Relaxed structures from a DFT study of the aqueous cleavage of the Hf-O bond of Hf(OH)3-OZr(OH)3 (a cluster model of doped or mixed HfO2) by H2O2 (keeping its O-O bond); 3 further explicit waters

They can include metastable forms and fragments. Learned potentials proposed many of the starting structures.

The reactants' complex (14 H, 1 Hf, 12 O and 1 Zr atoms, singlet), relaxed in B3LYP-D4 in a continuum of water:
28
pbc="F F F"
O -2.22 -2.086 0.091
Zr -0.367 -2.043 -0.597
O 0.368 -3.816 -1.117
O -0.744 -1.418 -2.486
O 0.659 -0.272 -0.085
Hf 0.142 1.255 1.435
O 0.289 -0.346 2.715
O 0.516 -2.559 1.452
O -0.295 2.56 2.833
O 1.461 1.224 -2.302
O 1.952 2.509 -1.867
O -1.199 1.303 -2.399
O -1.528 1.551 0.306
O 1.831 2.191 0.761
H -2.746 -2.87 0.31
H 1.108 -4.29 -0.71
H -0.178 -1.58 -3.254
H 0.011 -0.281 3.64
H 0.159 -3.335 1.912
H -0.498 3.172 3.544
H 0.475 1.378 -2.419
H 1.927 2.421 -0.865
H -1.168 0.32 -2.493
H -1.373 1.438 -1.432
H 0.433 -1.761 2.079
H -2.209 2.173 0.602
H 2.13 2.993 1.213
H 1.064 0.172 -0.868

The products' complex (14 H, 1 Hf, 12 O and 1 Zr atoms, singlet), relaxed in B3LYP-D4 in a continuum of water:
28
pbc="F F F"
O -0.565 -1.008 2.164
Zr -2.294 -0.914 1.065
O -2.737 -2.814 1.083
O -2.029 -0.714 -0.957
O -1.663 1.263 1.064
Hf 1.942 1.121 -0.71
O 3.73 1.185 0.25
O 0.089 0.485 -1.86
O 1.367 -0.795 0.394
O 1.781 3.035 -1.438
O 2.512 2.147 -2.397
O 2.925 -0.567 -1.994
O 0.8 1.858 0.898
O -3.988 -0.186 1.872
H -0.409 -1.782 2.725
H -2.917 -3.76 1.08
H -2.297 -1.438 -1.542
H -0.2 1.055 -2.589
H -0.735 0.015 -1.501
H 0.66 -0.852 1.11
H -2.145 1.868 0.48
H 3.202 -1.387 -1.553
H 0.824 2.82 0.999
H 1.314 -1.624 -0.106
H -0.659 1.507 0.988
H 2.44 -0.843 -2.788
H 3.8 1.078 1.208
H -4.75 -0.754 2.055

An intermediate (14 H, 1 Hf, 12 O and 1 Zr atoms, singlet), relaxed in B3LYP-D4 in a continuum of water:
28
pbc="F F F"
O 0.501 -2.257 1.542
Zr 0.36 -2.137 -0.501
O 1.681 -3.539 -0.898
O 1.448 -0.636 -1.442
O -1.001 -0.468 -0.071
Hf -0.936 1.351 1.119
O -0.277 2.996 2.11
O 0.022 0.008 2.661
O 1.26 1.291 0.364
O -2.595 0.996 2.262
O -2.932 1.783 1.034
O 0.078 1.18 -2.878
O -1.014 2.444 -0.857
O -1.17 -3.041 -1.445
H 1.173 -2.823 1.95
H 2.417 -4.132 -1.078
H 2.322 -0.862 -1.793
H -0.494 -0.121 3.471
H 0.234 -0.921 2.296
H 1.934 1.193 1.054
H -1.837 -0.523 -0.56
H 0.63 0.487 -2.423
H 0.706 1.721 -3.381
H 1.456 0.593 -0.328
H -1.898 2.726 -1.138
H -0.588 1.994 -1.655
H 0.594 3.401 2.01
H -2.077 -2.703 -1.423

An intermediate (14 H, 1 Hf, 12 O and 1 Zr atoms, singlet), relaxed in B3LYP-D4 in a continuum of water:
28
pbc="F F F"
O 1.656 -1.368 -1.01
Zr 0.191 -0.37 -2.057
O 0.52 1.499 -2.807
O 0.491 -1.326 -3.743
O -0.111 0.68 -0.152
Hf -0.56 0.183 1.882
O -1.039 -0.877 3.508
O -1.727 -1.031 -1.755
O -1.972 -1.181 0.802
O 2.206 -1.468 2.168
O 0.977 -1.617 1.425
O 0.545 3.297 -0.825
O 1.212 0.914 2.621
O -1.737 1.784 2.104
H 2.105 -2.125 -1.414
H 0.783 1.631 -3.729
H 0.664 -1.789 -4.568
H -1.243 -1.793 3.732
H -2.099 -1.726 -2.318
H -1.955 -1.21 -0.214
H 2.12 -0.508 2.444
H 1.288 -1.567 0.442
H -0.234 3.871 -0.866
H 0.556 2.807 -1.688
H -2.15 -2.074 1.133
H 1.633 1.68 2.204
H -2.206 2.04 2.91
H 0.085 1.644 -0.231

An intermediate (14 H, 1 Hf, 12 O and 1 Zr atoms, singlet), relaxed in B3LYP-D4 in a continuum of water:
28
pbc="F F F"
O -2.412 -3.137 -0.153
Zr -1.619 -1.406 0.339
O -0.189 -2.244 1.557
O -1.254 -0.857 -1.644
O -0.517 0.436 0.797
Hf 0.571 1.918 -0.403
O 2.1 1.313 1.178
O 2.243 2.951 -0.973
O -0.224 3.451 0.636
O -1.344 1.73 -1.597
O -0.168 2.228 -2.332
O 2.202 -1.316 0.9
O 1.308 -0.055 -1.385
O -3.228 -0.61 1.241
H -2.659 -4.028 -0.419
H -0.249 -3.192 1.747
H -1.611 -1.408 -2.357
H 2.24 0.323 1.213
H 2.183 3.519 -1.754
H -1.061 3.366 1.115
H -0.311 0.499 1.742
H 1.349 -1.744 1.209
H 2.928 -1.91 1.141
H -1.41 0.74 -1.813
H 0.48 -0.526 -1.663
H 1.728 -0.641 -0.713
H 2.975 1.716 1.053
H -4.05 -1.114 1.334

An intermediate (14 H, 1 Hf, 12 O and 1 Zr atoms, singlet), relaxed in B3LYP-D4 in a continuum of water:
28
pbc="F F F"
O 2.385 -3.297 0.898
Zr 1.601 -1.534 0.757
O 2.568 -0.546 2.205
O 2.115 -1.041 -1.157
O 0.522 0.587 0.495
Hf -1.16 1.297 -1.189
O -2.064 -0.501 -0.141
O 0.505 2.493 -1.422
O -2.03 2.368 0.35
O -2.781 1.025 -2.423
O -1.955 2.213 -2.825
O -0.805 1.469 2.534
O -0.045 -0.28 -2.374
O -0.357 -1.974 1.126
H 2.771 -4.177 0.961
H 3.263 -0.955 2.741
H 2.743 -1.582 -1.657
H -2.683 -1.039 -0.657
H 0.602 3.048 -2.206
H -1.952 3.332 0.324
H 1.187 1.27 0.289
H -1.322 0.777 2.974
H 0.101 0.866 1.38
H -1.409 1.859 1.838
H -0.55 -1.078 -2.598
H 0.829 -0.599 -1.974
H -1.452 -1.136 0.357
H -0.629 -2.863 1.395
